Relaxed structures from a DFT study of these cases:
- a top Ni atom (originally bonded to 5 Cl) carrying 2 PMe3 on NiCl2(10-14)
- a top Ni atom (originally bonded to 5 Cl) carrying 1 PMe3 on NiCl2(10-14)
- the reaction Ni(PMe3)* + PMe3(g) → Ni(PMe3)2* at a top Ni atom (originally bonded to 5 Cl) on NiCl2(10-14)
- the reaction Ni(PMe3)2* + 2 Cl* → Ni vacancy + NiCl2(PMe3)2(g) at a top Ni atom (originally bonded to 5 Cl) on NiCl2(10-14)
- the reaction Ni* + 2 Cl* → Ni vacancy + NiCl2(g) at a top Ni atom (originally bonded to 5 Cl) on NiCl2(10-14)
- the reaction Ni* + 2 Cl* + 2 PMe3(g) → Ni vacancy + NiCl2(PMe3)2(g) at a top Ni atom (originally bonded to 5 Cl) on NiCl2(10-14)
- the etch reaction NiCl2(s) + 2 PMe3(g) → NiCl2(PMe3)2(g) of bulk NiCl2 (R-3m)

They can include metastable forms and reference structures, such as a clean host or a free molecule. Learned potentials proposed many of the starting structures, and made any amorphous part.

A slab (C3Cl48H9Ni24P, net moment 48 μB), relaxed in r2SCAN+rVV10 with the first 18 atoms held:
85
Lattice="12.4831 0 0 -4.6805 11.5724 0 0 0 27.5" pbc="T T F"
Cl 9.55 1.821 6
Cl 6.689 3.749 6
Cl 3.828 5.678 6
Cl 0.968 7.607 6
Cl -1.893 9.536 6
Cl 7.73 11.464 6
Cl 4.924 1.132 6.312
Cl 2.064 3.06 6.312
Cl -0.797 4.989 6.312
Cl 8.825 6.918 6.312
Cl 5.965 8.847 6.312
Cl 3.104 10.775 6.312
Ni 7.295 1.563 6.384
Ni 4.435 3.492 6.384
Ni 1.574 5.42 6.384
Ni -1.287 7.349 6.384
Ni 8.336 9.278 6.384
Ni 5.475 11.207 6.384
Cl 2.519 0.641 8.747
Ni 4.868 1.046 8.716
Cl 7.225 1.458 8.702
Ni 1.997 2.97 8.719
Cl 4.361 3.384 8.7
Ni -0.859 4.897 8.728
Cl 1.499 5.311 8.701
Cl 6.412 6.432 8.748
Ni 8.766 6.822 8.719
Cl -1.361 7.239 8.702
Ni 5.907 8.763 8.716
Cl 8.265 9.168 8.7
Ni 3.049 10.693 8.719
Cl 5.404 11.104 8.702
Cl -0.354 2.572 8.766
Cl 9.279 4.494 8.767
Cl 3.554 8.363 8.753
Cl 0.698 10.289 8.754
Cl 0.13 0.157 11.15
Ni 2.476 0.578 11.133
Cl 4.823 0.978 11.108
Cl 1.963 2.901 11.104
Cl 6.86 4.037 11.15
Cl -0.899 4.839 11.124
Ni 6.368 6.37 11.134
Cl 8.715 6.765 11.105
Ni 3.511 8.3 11.139
Cl 5.859 8.695 11.107
Ni 0.658 10.227 11.141
Cl 3.004 10.624 11.112
Ni -0.405 2.502 11.165
Ni 9.234 4.421 11.165
Cl 4.004 5.958 11.168
Cl 1.152 7.884 11.172
Cl -1.696 9.805 11.169
Cl 9.743 2.108 11.28
Ni 0.063 0.045 13.454
Ni 6.78 3.933 13.454
Ni 3.935 5.862 13.482
Ni 1.088 7.783 13.485
Ni -1.763 9.704 13.483
Cl 2.434 0.481 13.554
Cl -0.369 2.407 13.554
Cl 9.131 4.419 13.554
Cl 6.295 6.295 13.554
Cl 3.452 8.219 13.561
Cl 0.604 10.138 13.562
Cl 7.326 1.744 13.807
Ni 9.689 2.027 13.791
Cl 5.632 11.303 13.807
Cl 4.527 3.68 13.887
Cl 1.685 5.6 13.899
Cl -1.16 7.52 13.901
Cl 8.476 9.434 13.885
P 9.731 2.09 16.094
H 7.775 0.762 16.525
H 11.858 1.05 16.536
H -0.485 2.813 16.525
H 7.965 3.666 16.536
H 9.544 4.462 16.526
H 4.561 11.349 16.527
C 8.812 0.722 16.857
C 11.38 1.978 16.855
C 9.005 3.574 16.855
H 8.855 0.789 17.945
H 11.306 1.983 17.944
H 9.038 3.507 17.944

A slab (C6Cl48H18Ni24P2, net moment 48 μB), relaxed in r2SCAN+rVV10 with the first 18 atoms held:
98
Lattice="12.4831 0 0 -4.6805 11.5724 0 0 0 27.5" pbc="T T F"
Cl 9.55 1.821 6
Cl 6.689 3.749 6
Cl 3.828 5.678 6
Cl 0.968 7.607 6
Cl -1.893 9.536 6
Cl 7.73 11.464 6
Cl 4.924 1.132 6.312
Cl 2.064 3.06 6.312
Cl -0.797 4.989 6.312
Cl 8.825 6.918 6.312
Cl 5.965 8.847 6.312
Cl 3.104 10.775 6.312
Ni 7.295 1.563 6.384
Ni 4.435 3.492 6.384
Ni 1.574 5.42 6.384
Ni -1.287 7.349 6.384
Ni 8.336 9.278 6.384
Ni 5.475 11.207 6.384
Ni 4.866 1.05 8.714
Cl 7.221 1.46 8.702
Ni 1.993 2.969 8.73
Cl 4.362 3.382 8.703
Ni -0.859 4.892 8.733
Cl 1.506 5.312 8.702
Ni 8.77 6.824 8.715
Cl -1.354 7.245 8.699
Ni 5.91 8.764 8.708
Cl 8.261 9.176 8.698
Ni 3.055 10.701 8.711
Cl 5.407 11.102 8.702
Cl 2.515 0.635 8.773
Cl -0.338 2.568 8.775
Cl 9.278 4.509 8.765
Cl 6.407 6.428 8.759
Cl 3.553 8.361 8.75
Cl 0.701 10.288 8.752
Cl 4.835 0.979 11.116
Cl 1.965 2.895 11.118
Cl -0.878 4.859 11.118
Ni 6.389 6.377 11.14
Cl 8.715 6.792 11.081
Ni 3.518 8.298 11.119
Cl 5.855 8.707 11.103
Ni 0.662 10.23 11.121
Cl 3.007 10.625 11.112
Ni 2.476 0.59 11.158
Cl 9.742 2.142 11.18
Ni -0.45 2.496 11.197
Cl 6.861 4.037 11.25
Ni 9.258 4.412 11.181
Cl 4.018 5.957 11.199
Cl 1.159 7.88 11.179
Cl -1.686 9.812 11.183
Cl 0.133 0.133 11.285
Cl -0.377 2.403 13.542
Cl 9.151 4.629 13.532
Ni 3.992 5.886 13.509
Ni 1.11 7.791 13.486
Ni -1.751 9.726 13.485
Ni 0.169 0.166 13.633
Cl 2.505 0.511 13.607
Ni 6.918 4.068 13.566
Cl 6.311 6.402 13.578
Cl 3.466 8.244 13.555
Cl 0.617 10.152 13.555
Cl 1.738 5.62 13.945
Cl -1.128 7.543 13.944
Cl 8.499 9.47 13.891
Cl 4.659 3.742 14.032
Cl 7.529 1.914 14.288
H -1.102 4.842 15.043
H 2.464 10.773 15.318
Ni 9.504 1.609 15.419
Cl 11.165 0.031 15.486
H 3.907 9.904 15.851
H -0.019 3.835 16.002
C -0.92 4.447 16.04
H 8.631 5.223 16.032
C 3.053 10.491 16.19
P 10.16 3.441 16.584
H -0.779 5.275 16.74
H 6.23 1.546 16.905
C 8.841 4.647 16.933
H 2.44 9.892 16.867
P 8.342 0.408 17.016
H 7.931 4.132 17.243
C 6.855 1.182 17.721
H 9.161 5.329 17.724
H 5.441 10.791 18.113
H 11.395 2.118 18.197
H 6.293 0.461 18.318
C 10.683 2.942 18.261
H 7.133 2.026 18.353
C 4.534 11.286 18.459
H 9.82 2.619 18.842
H -1.331 3.785 18.772
H 3.893 10.558 18.96
H 9.49 0.49 19.17

A slab (C6Cl48H18Ni24P2, net moment 48 μB), relaxed in r2SCAN+rVV10 with the first 18 atoms held:
98
Lattice="12.4831 0 0 -4.6805 11.5724 0 0 0 27.5" pbc="T T F"
Cl 9.55 1.821 6
Cl 6.689 3.749 6
Cl 3.828 5.678 6
Cl 0.968 7.607 6
Cl -1.893 9.536 6
Cl 7.73 11.464 6
Cl 4.924 1.132 6.312
Cl 2.064 3.06 6.312
Cl -0.797 4.989 6.312
Cl 8.825 6.918 6.312
Cl 5.965 8.847 6.312
Cl 3.104 10.775 6.312
Ni 7.295 1.563 6.384
Ni 4.435 3.492 6.384
Ni 1.574 5.42 6.384
Ni -1.287 7.349 6.384
Ni 8.336 9.278 6.384
Ni 5.475 11.207 6.384
Cl 2.506 0.637 8.749
Ni 4.863 1.049 8.704
Cl 7.225 1.457 8.701
Ni 1.994 2.97 8.716
Cl 4.366 3.383 8.696
Ni -0.865 4.893 8.744
Cl 1.499 5.312 8.702
Ni 8.769 6.813 8.732
Cl -1.362 7.239 8.704
Cl 3.556 8.365 8.739
Ni 5.91 8.765 8.712
Cl 8.262 9.164 8.705
Cl 0.695 10.288 8.733
Ni 3.054 10.701 8.707
Cl 5.411 11.103 8.703
Cl -0.347 2.577 8.779
Cl 9.276 4.499 8.788
Cl 6.41 6.429 8.76
Ni 2.466 0.592 11.133
Cl 4.826 0.973 11.093
Cl 1.992 2.906 11.083
Cl -0.9 4.862 11.145
Ni 6.37 6.364 11.138
Cl 8.707 6.744 11.129
Cl 1.15 7.884 11.145
Ni 3.509 8.304 11.111
Cl 5.851 8.699 11.109
Ni 0.646 10.227 11.097
Cl 2.997 10.626 11.1
Cl 9.781 2.126 11.237
Ni -0.413 2.519 11.199
Cl 6.841 4.022 11.192
Ni 9.239 4.37 11.214
Cl 3.998 5.962 11.17
Cl -1.716 9.814 11.159
Cl 0.119 0.159 11.26
Cl -0.156 2.492 13.545
Ni 6.76 3.958 13.492
Ni 3.937 5.891 13.478
Ni 1.072 7.802 13.45
Cl 3.441 8.246 13.545
Ni -1.787 9.736 13.467
Cl 0.588 10.136 13.518
Ni 0.135 0.205 13.587
Cl 2.523 0.507 13.572
Cl 6.27 6.332 13.566
Cl 9.034 4.403 13.656
Cl 7.238 1.724 13.914
Cl 1.687 5.64 13.9
Cl -1.18 7.545 13.865
Cl 4.509 3.717 13.957
Cl 8.47 9.535 13.978
Cl 5.81 11.564 14.493
H -0.616 4.644 14.92
Ni 9.265 1.902 15.046
H 2.304 10.845 15.244
H -1.907 5.47 15.79
H 3.773 10.028 15.776
C -1.113 4.731 15.882
C 2.941 10.651 16.103
H 0.336 2.121 16.25
P 10.658 3.144 16.392
H -0.391 5.06 16.633
P 8.269 0.642 16.741
H 6.101 1.653 16.707
H 2.369 10.134 16.877
C -0.403 2.214 17.046
H 11.78 1.214 17.356
C 6.812 1.424 17.503
H 8.933 4.336 17.582
H 5.407 11.009 17.735
H 0.045 2.745 17.889
C 9.763 3.698 17.892
H 7.081 2.354 18.002
C 9.275 0.04 18.143
H 6.343 0.75 18.224
H 9.364 2.869 18.47
H 10.431 4.284 18.526
H 9.704 0.848 18.732
H 3.983 10.985 18.795

A slab (C6Cl48H18Ni24P2, net moment 48 μB), relaxed in r2SCAN+rVV10 with the first 18 atoms held:
98
Lattice="12.4831 0 0 -4.6805 11.5724 0 0 0 27.5" pbc="T T F"
Cl 9.55 1.821 6
Cl 6.689 3.749 6
Cl 3.828 5.678 6
Cl 0.968 7.607 6
Cl -1.893 9.536 6
Cl 7.73 11.464 6
Cl 4.924 1.132 6.312
Cl 2.064 3.06 6.312
Cl -0.797 4.989 6.312
Cl 8.825 6.918 6.312
Cl 5.965 8.847 6.312
Cl 3.104 10.775 6.312
Ni 7.295 1.563 6.384
Ni 4.435 3.492 6.384
Ni 1.574 5.42 6.384
Ni -1.287 7.349 6.384
Ni 8.336 9.278 6.384
Ni 5.475 11.207 6.384
Ni 4.857 1.039 8.719
Cl 7.217 1.45 8.705
Ni 2.001 2.967 8.72
Cl 4.366 3.379 8.7
Cl 9.266 4.5 8.66
Ni -0.85 4.896 8.705
Cl 1.5 5.32 8.7
Ni 8.762 6.826 8.712
Cl -1.368 7.243 8.699
Ni 5.904 8.752 8.724
Cl 8.259 9.162 8.71
Ni 3.046 10.685 8.719
Cl 5.401 11.093 8.705
Cl 2.506 0.63 8.765
Cl -0.338 2.579 8.756
Cl 6.419 6.415 8.776
Cl 3.555 8.348 8.752
Cl 0.692 10.277 8.756
Ni 9.239 4.364 10.961
Cl 4.815 0.964 11.111
Cl 1.982 2.907 11.085
Cl -0.928 4.873 11.098
Cl 8.732 6.691 11.132
Ni 3.505 8.278 11.133
Cl 5.857 8.673 11.118
Ni 0.64 10.219 11.136
Cl 2.999 10.6 11.11
Ni 2.447 0.585 11.161
Cl 9.778 2.19 11.197
Ni -0.406 2.523 11.184
Cl 3.999 5.935 11.177
Ni 6.37 6.338 11.173
Cl 1.135 7.875 11.175
Cl -1.727 9.809 11.192
Cl 0.089 0.167 11.266
Cl 6.903 4.016 11.277
Cl -0.242 2.515 13.516
Ni 3.928 5.831 13.487
Ni 1.063 7.786 13.487
Ni -1.82 9.737 13.502
Ni 0.024 0.212 13.614
Cl 2.46 0.508 13.587
Cl 7.514 1.681 13.604
Cl 6.287 6.268 13.569
Cl 3.445 8.197 13.552
Cl 0.585 10.135 13.563
Ni 6.736 3.86 13.667
Cl 4.471 3.642 13.926
Cl 1.664 5.611 13.916
Cl -1.195 7.543 13.922
Cl 8.424 9.536 13.966
Cl 10.427 0.016 14.607
H -0.865 4.535 15.058
H 2.866 10.452 15.138
Ni 9.047 1.946 15.338
H 5.619 1.042 15.605
Cl 7.782 4.047 15.695
H 0.354 1.99 16.052
C -1.261 4.584 16.07
H -2.122 5.252 16.077
C 3.047 10.503 16.21
H 4.025 10.064 16.402
C 5.966 1.141 16.633
P 10.693 2.937 16.632
P 7.719 0.67 16.715
H -0.488 4.974 16.736
H 2.271 9.945 16.74
H 5.846 2.182 16.932
C -0.241 2.039 16.963
H 5.373 0.494 17.284
H 12.018 1.023 17.289
H 0.334 2.557 17.733
C 10.117 3.319 18.323
H 9.148 3.817 18.277
C 8.018 0.566 18.512
H 9.038 0.232 18.703
H 10.835 3.98 18.813
H 10.024 2.407 18.909
H 7.871 1.541 18.976
H 2.643 11.425 18.961

A slab (C6Cl48H18Ni24P2, net moment 46 μB), relaxed in r2SCAN+rVV10 with the first 18 atoms held:
98
Lattice="12.4831 0 0 -4.6805 11.5724 0 0 0 27.5" pbc="T T F"
Cl 9.55 1.821 6
Cl 6.689 3.749 6
Cl 3.828 5.678 6
Cl 0.968 7.607 6
Cl -1.893 9.536 6
Cl 7.73 11.464 6
Cl 4.924 1.132 6.312
Cl 2.064 3.06 6.312
Cl -0.797 4.989 6.312
Cl 8.825 6.918 6.312
Cl 5.965 8.847 6.312
Cl 3.104 10.775 6.312
Ni 7.295 1.563 6.384
Ni 4.435 3.492 6.384
Ni 1.574 5.42 6.384
Ni -1.287 7.349 6.384
Ni 8.336 9.278 6.384
Ni 5.475 11.207 6.384
Ni 4.857 1.042 8.713
Cl 7.215 1.459 8.7
Ni 1.989 2.96 8.739
Cl 4.361 3.379 8.703
Ni -0.857 4.883 8.745
Cl 1.503 5.31 8.705
Ni 8.777 6.828 8.72
Cl -1.355 7.239 8.702
Cl 3.556 8.358 8.739
Ni 5.911 8.781 8.699
Cl 8.265 9.173 8.701
Cl 0.696 10.28 8.742
Ni 3.049 10.699 8.695
Cl 5.403 11.11 8.698
Cl 2.515 0.63 8.779
Cl -0.34 2.567 8.787
Cl 9.271 4.514 8.773
Cl 6.41 6.441 8.75
Cl 4.841 0.962 11.113
Cl 1.973 2.89 11.12
Cl -0.903 4.849 11.139
Ni 6.38 6.434 11.108
Cl 8.714 6.774 11.112
Ni 3.51 8.306 11.109
Cl 5.85 8.737 11.089
Ni 0.649 10.209 11.116
Cl 2.999 10.614 11.082
Ni 2.459 0.569 11.18
Cl 9.729 2.138 11.153
Ni -0.443 2.463 11.227
Cl 6.832 4.073 11.208
Ni 9.254 4.396 11.185
Cl 4.021 5.973 11.195
Cl 1.162 7.864 11.166
Cl -1.678 9.785 11.178
Cl 0.142 0.122 11.303
H 8.075 1.941 13.247
H 7.72 0.243 13.426
Cl -0.336 2.422 13.544
Ni 6.808 4.305 13.47
Ni 3.964 5.954 13.505
Ni 1.093 7.767 13.476
Ni -1.744 9.686 13.49
Cl 2.55 0.474 13.585
Cl 9.019 4.434 13.637
Cl 6.282 6.531 13.568
Cl 3.44 8.27 13.558
Cl 0.628 10.113 13.566
Ni 0.15 0.108 13.743
C 7.572 1.216 13.888
Cl 1.75 5.598 13.922
Cl -1.125 7.481 13.92
Cl 8.547 9.393 13.899
H 6.499 1.413 13.963
Cl 4.694 3.779 14.021
Cl 5.66 11.171 14.049
P 8.325 1.2 15.537
Ni 10.467 1.182 15.614
H -0.306 4.321 15.638
H 3.559 10.369 15.705
Cl 0.033 0.398 16.127
H 7.419 3.392 16.126
H 2.012 11.113 16.182
H 6.232 2.086 16.292
H 0.711 3.038 16.298
H 9.427 4.642 16.297
C 3.099 11.189 16.255
C 7.274 2.367 16.463
C -0.106 3.718 16.523
P 10.869 2.81 16.966
C 9.745 4.216 17.249
H 3.403 11.131 17.3
H 0.158 4.375 17.356
H 7.483 2.311 17.531
H 8.876 3.937 17.839
H 10.306 4.976 17.796
H -0.511 1.481 18.647
C 11.161 2.207 18.66
H 10.262 1.718 19.038
H -1.065 3.042 19.314

A slab (C6Cl48H18Ni24P2, net moment 46 μB), relaxed in r2SCAN+rVV10 with the first 18 atoms held:
98
Lattice="12.4831 0 0 -4.6805 11.5724 0 0 0 27.5" pbc="T T F"
Cl 9.55 1.821 6
Cl 6.689 3.749 6
Cl 3.828 5.678 6
Cl 0.968 7.607 6
Cl -1.893 9.536 6
Cl 7.73 11.464 6
Cl 4.924 1.132 6.312
Cl 2.064 3.06 6.312
Cl -0.797 4.989 6.312
Cl 8.825 6.918 6.312
Cl 5.965 8.847 6.312
Cl 3.104 10.775 6.312
Ni 7.295 1.563 6.384
Ni 4.435 3.492 6.384
Ni 1.574 5.42 6.384
Ni -1.287 7.349 6.384
Ni 8.336 9.278 6.384
Ni 5.475 11.207 6.384
Ni 4.858 1.046 8.713
Cl 7.217 1.458 8.698
Ni 1.987 2.961 8.738
Cl 4.353 3.38 8.702
Cl 9.267 4.506 8.719
Ni -0.859 4.876 8.728
Cl 1.496 5.311 8.706
Cl 6.41 6.446 8.736
Ni 8.773 6.825 8.713
Cl -1.359 7.234 8.704
Cl 3.552 8.368 8.74
Ni 5.913 8.777 8.705
Cl 8.271 9.171 8.707
Ni 3.055 10.704 8.708
Cl 5.41 11.104 8.701
Cl 2.511 0.63 8.785
Cl -0.335 2.559 8.766
Cl 0.702 10.287 8.757
Cl 4.847 0.981 11.106
Cl 9.714 2.104 11.077
Cl 1.946 2.895 11.124
Cl 6.826 4.058 11.125
Ni 9.224 4.343 11.09
Cl -0.934 4.82 11.118
Cl 3.997 5.961 11.146
Ni 6.365 6.386 11.105
Cl 8.711 6.728 11.112
Ni 3.507 8.296 11.106
Cl 5.852 8.704 11.102
Ni 0.665 10.232 11.134
Cl 3.013 10.621 11.111
Ni 2.475 0.589 11.184
Ni -0.466 2.436 11.203
Cl 1.15 7.884 11.165
Cl -1.669 9.81 11.204
Cl 0.159 0.122 11.352
Ni 6.718 4.034 13.416
Cl -0.506 2.366 13.52
Ni 3.912 5.87 13.455
Ni 1.082 7.782 13.469
Cl 3.448 8.205 13.545
Ni -1.734 9.75 13.513
Cl 2.62 0.54 13.597
Cl 9.058 4.467 13.62
Cl 6.259 6.351 13.554
Cl 0.662 10.138 13.585
Cl 7.384 1.858 13.66
Ni 0.322 0.248 13.852
Cl 4.508 3.7 13.896
Cl 1.672 5.595 13.869
Cl -1.155 7.545 13.935
Cl 8.527 9.497 13.919
H 3.946 11.155 14.157
H -0.912 4.87 14.926
Ni 8.884 2.727 15.046
H 5.432 11.009 15.141
C 4.342 11.069 15.166
H 3.949 10.164 15.635
H 6.194 0.697 15.746
H 8.966 6.061 15.777
C -0.885 4.495 15.946
H -0.2 3.648 15.985
Cl -0.003 0.432 16.087
P 8.569 0.918 16.192
P 9.957 3.956 16.47
C 6.815 0.721 16.638
H -0.548 5.29 16.616
C 8.997 5.49 16.703
H 7.976 5.255 17.007
H 2.015 11.364 17.198
H 6.5 1.557 17.263
H 9.472 6.093 17.479
H 10.468 0.533 17.638
C 9.386 0.481 17.754
H 4.429 11.017 17.959
H 10.94 2.606 18.226
C 10.271 3.463 18.191
H 9.048 1.099 18.581
H 9.345 3.238 18.717
H -1.727 4.309 18.683

A slab (C6Cl48H18Ni24P2, net moment 46 μB), relaxed in r2SCAN+rVV10 with the first 18 atoms held:
98
Lattice="12.4831 0 0 -4.6805 11.5724 0 0 0 27.5" pbc="T T F"
Cl 9.55 1.821 6
Cl 6.689 3.749 6
Cl 3.828 5.678 6
Cl 0.968 7.607 6
Cl -1.893 9.536 6
Cl 7.73 11.464 6
Cl 4.924 1.132 6.312
Cl 2.064 3.06 6.312
Cl -0.797 4.989 6.312
Cl 8.825 6.918 6.312
Cl 5.965 8.847 6.312
Cl 3.104 10.775 6.312
Ni 7.295 1.563 6.384
Ni 4.435 3.492 6.384
Ni 1.574 5.42 6.384
Ni -1.287 7.349 6.384
Ni 8.336 9.278 6.384
Ni 5.475 11.207 6.384
Ni 4.861 1.044 8.715
Cl 7.219 1.461 8.701
Ni 1.99 2.961 8.741
Cl 4.359 3.38 8.703
Ni -0.857 4.88 8.744
Cl 1.501 5.308 8.707
Cl 6.403 6.441 8.738
Ni 8.773 6.823 8.713
Cl -1.356 7.235 8.702
Cl 3.553 8.363 8.744
Ni 5.909 8.78 8.699
Cl 8.264 9.172 8.7
Cl 0.702 10.284 8.745
Ni 3.052 10.702 8.701
Cl 5.405 11.11 8.699
Cl 2.517 0.633 8.776
Cl -0.338 2.565 8.79
Cl 9.275 4.506 8.758
Cl 4.843 0.964 11.116
Cl 1.971 2.886 11.128
Cl -0.907 4.838 11.141
Ni 6.37 6.427 11.096
Cl 8.705 6.763 11.095
Ni 3.51 8.31 11.116
Cl 5.849 8.733 11.089
Ni 0.656 10.212 11.12
Cl 3.002 10.622 11.096
Ni 2.464 0.564 11.174
Cl 9.737 2.13 11.16
Ni -0.44 2.465 11.239
Cl 6.814 4.061 11.171
Ni 9.243 4.387 11.163
Cl 4.011 5.973 11.193
Cl 1.165 7.866 11.168
Cl -1.669 9.782 11.154
Cl 0.14 0.132 11.284
H 8.07 1.899 13.249
Ni 6.783 4.282 13.433
Ni 3.952 5.941 13.504
Ni 1.096 7.761 13.479
Ni -1.745 9.657 13.462
H 7.687 0.233 13.609
Cl 2.54 0.438 13.576
Cl -0.312 2.407 13.586
Cl 8.996 4.44 13.572
Cl 6.27 6.506 13.558
Cl 3.438 8.262 13.568
Cl 0.625 10.105 13.572
Ni 0.157 0.04 13.709
Cl 8.535 9.328 13.786
Cl 1.738 5.588 13.941
Cl -1.124 7.461 13.906
C 7.608 1.248 13.991
Cl 4.677 3.758 14.009
Cl 5.658 11.169 13.987
H 6.549 1.483 14.14
Ni 10.633 1.198 15.521
P 8.497 1.347 15.573
H -1.663 4.839 15.649
H 0.789 3.418 15.878
H 7.672 3.607 15.944
H 3.654 10.548 15.952
Cl 0.074 0.174 16.096
H 2.154 11.382 16.43
H 6.519 2.372 16.48
C 7.575 2.651 16.46
C 3.246 11.426 16.45
H 9.394 4.489 16.624
C 10.477 4.461 16.613
P 11.16 2.797 16.857
C 0.45 3.202 16.891
H 1.025 2.369 17.283
H -1.621 5.109 17.403
H 7.929 2.77 17.483
H 0.584 4.089 17.515
H 3.594 11.439 17.484
C 10.804 2.377 18.593
H 9.736 2.23 18.749
H 11.32 1.446 18.83
H 11.158 3.168 19.258

A slab (C6Cl48H18Ni24P2, net moment 46 μB), relaxed in r2SCAN+rVV10 with the first 18 atoms held:
98
Lattice="12.4831 0 0 -4.6805 11.5724 0 0 0 27.5" pbc="T T F"
Cl 9.55 1.821 6
Cl 6.689 3.749 6
Cl 3.828 5.678 6
Cl 0.968 7.607 6
Cl -1.893 9.536 6
Cl 7.73 11.464 6
Cl 4.924 1.132 6.312
Cl 2.064 3.06 6.312
Cl -0.797 4.989 6.312
Cl 8.825 6.918 6.312
Cl 5.965 8.847 6.312
Cl 3.104 10.775 6.312
Ni 7.295 1.563 6.384
Ni 4.435 3.492 6.384
Ni 1.574 5.42 6.384
Ni -1.287 7.349 6.384
Ni 8.336 9.278 6.384
Ni 5.475 11.207 6.384
Ni 4.858 1.042 8.715
Cl 7.215 1.458 8.7
Ni 1.99 2.96 8.74
Cl 4.361 3.378 8.703
Ni -0.856 4.883 8.746
Cl 1.503 5.308 8.706
Cl 6.412 6.442 8.75
Ni 8.778 6.828 8.722
Cl -1.356 7.239 8.703
Cl 3.555 8.358 8.741
Ni 5.91 8.779 8.701
Cl 8.265 9.174 8.701
Cl 0.696 10.281 8.745
Ni 3.048 10.697 8.697
Cl 5.403 11.107 8.698
Cl 2.515 0.631 8.781
Cl -0.339 2.566 8.787
Cl 9.274 4.515 8.773
Cl 4.841 0.963 11.116
Cl 1.97 2.889 11.124
Cl -0.902 4.846 11.142
Ni 6.381 6.433 11.11
Cl 8.714 6.772 11.115
Ni 3.511 8.307 11.111
Cl 5.851 8.736 11.094
Ni 0.651 10.21 11.118
Cl 3.001 10.615 11.086
Ni 2.46 0.568 11.181
Cl 9.733 2.139 11.155
Ni -0.441 2.463 11.229
Cl 6.832 4.072 11.206
Ni 9.254 4.397 11.185
Cl 4.023 5.974 11.199
Cl 1.164 7.866 11.168
Cl -1.677 9.785 11.178
Cl 0.14 0.123 11.301
H 8.088 1.934 13.238
H 7.713 0.243 13.44
Cl -0.338 2.417 13.549
Ni 6.808 4.304 13.471
Ni 3.963 5.951 13.508
Ni 1.093 7.766 13.477
Ni -1.743 9.682 13.488
Cl 2.546 0.47 13.584
Cl 9.02 4.435 13.634
Cl 6.283 6.525 13.572
Cl 3.441 8.268 13.561
Cl 0.628 10.113 13.568
Ni 0.15 0.099 13.742
C 7.58 1.223 13.891
Cl 1.749 5.596 13.926
Cl -1.123 7.478 13.924
Cl 8.544 9.386 13.887
H 6.509 1.433 13.969
Cl 4.695 3.776 14.024
Cl 5.661 11.168 14.044
P 8.34 1.215 15.537
Ni 10.482 1.179 15.609
H -0.226 4.292 15.663
H 3.549 10.386 15.716
Cl 0.037 0.372 16.128
H 7.465 3.421 16.119
H 2.013 11.148 16.2
H 6.259 2.133 16.291
H 0.755 2.981 16.326
H 9.504 4.66 16.276
C 3.102 11.213 16.266
C 7.304 2.398 16.46
C -0.049 3.678 16.546
P 10.9 2.8 16.965
C 9.802 4.23 17.232
H 3.412 11.155 17.309
H 0.219 4.322 17.387
H 7.515 2.344 17.527
H 8.921 3.97 17.812
H 10.373 4.979 17.783
H -0.543 1.435 18.657
C 11.153 2.187 18.661
H 10.234 1.73 19.029
H -1.052 3.012 19.32

A slab (C6Cl48H18Ni24P2, net moment 48 μB), relaxed in r2SCAN+rVV10 with the first 18 atoms held:
98
Lattice="12.4831 0 0 -4.6805 11.5724 0 0 0 27.5" pbc="T T F"
Cl 9.55 1.821 6
Cl 6.689 3.749 6
Cl 3.828 5.678 6
Cl 0.968 7.607 6
Cl -1.893 9.536 6
Cl 7.73 11.464 6
Cl 4.924 1.132 6.312
Cl 2.064 3.06 6.312
Cl -0.797 4.989 6.312
Cl 8.825 6.918 6.312
Cl 5.965 8.847 6.312
Cl 3.104 10.775 6.312
Ni 7.295 1.563 6.384
Ni 4.435 3.492 6.384
Ni 1.574 5.42 6.384
Ni -1.287 7.349 6.384
Ni 8.336 9.278 6.384
Ni 5.475 11.207 6.384
Ni 4.86 1.048 8.713
Cl 7.219 1.447 8.703
Ni 2.01 2.985 8.737
Cl 4.378 3.386 8.706
Ni -0.855 4.903 8.722
Cl 1.515 5.323 8.697
Ni 8.775 6.84 8.737
Cl -1.355 7.257 8.697
Cl 3.558 8.333 8.727
Ni 5.911 8.756 8.712
Cl 8.26 9.185 8.706
Cl 0.669 10.281 8.726
Ni 3.036 10.674 8.677
Cl 5.396 11.094 8.703
Cl 2.508 0.655 8.808
Cl -0.318 2.579 8.785
Cl 9.271 4.53 8.785
Cl 6.43 6.427 8.808
Cl 2.965 10.57 11.041
Cl 4.854 0.968 11.112
Cl 9.79 2.179 11.126
Cl 1.995 2.948 11.132
Cl -0.857 4.9 11.089
Cl 8.747 6.813 11.132
Cl 1.137 7.859 11.117
Ni 3.5 8.254 11.098
Cl 5.84 8.72 11.111
Ni 0.618 10.197 11.099
Ni 2.493 0.635 11.215
Ni -0.406 2.555 11.204
Ni 9.283 4.44 11.204
Cl 4.056 5.949 11.206
Ni 6.416 6.408 11.215
Cl -1.725 9.848 11.206
Cl 0.168 0.227 11.427
Cl 6.908 4.098 11.431
H 10.263 0.021 12.625
H 7.611 1.808 12.629
H 6.962 0.3 13.268
H 4.435 10.421 13.271
Ni 1.047 7.725 13.42
C 7.421 1.245 13.54
Ni 3.992 5.875 13.517
Ni -1.771 9.762 13.517
C 5.136 11.205 13.539
Cl 2.604 0.597 13.649
Cl -0.327 2.627 13.579
Cl 9.318 4.54 13.579
Cl 6.339 6.497 13.649
Cl 3.395 8.187 13.554
Cl 0.595 10.074 13.555
Cl 1.702 5.556 13.784
Cl -1.209 7.517 13.787
Ni 0.281 0.36 13.884
Ni 6.99 4.252 13.883
Cl 4.689 3.782 14.054
Cl 8.51 9.622 14.054
H 6.722 1.771 14.192
H 5.891 10.759 14.189
P 8.959 0.943 14.445
Ni 10.19 2.776 15.008
H 3.111 10.779 15.647
C 8.38 0.08 15.939
Cl 11.963 0.668 16.015
Cl 7.575 3.623 16.013
H 0.767 4.7 16.062
H -1.683 6.334 16.063
H 7.759 0.755 16.528
H 4.559 11.332 16.527
P -1.446 4.034 16.734
H 0.77 3.127 16.87
C 0.355 4.135 16.897
C -2.039 5.738 16.902
H 9.354 5.736 16.887
H 0.624 4.621 17.837
H -1.682 6.172 17.838
H 10.892 2.213 18.307
H 9.413 3.198 18.308
C 10.502 3.23 18.278
H 10.873 3.786 19.142
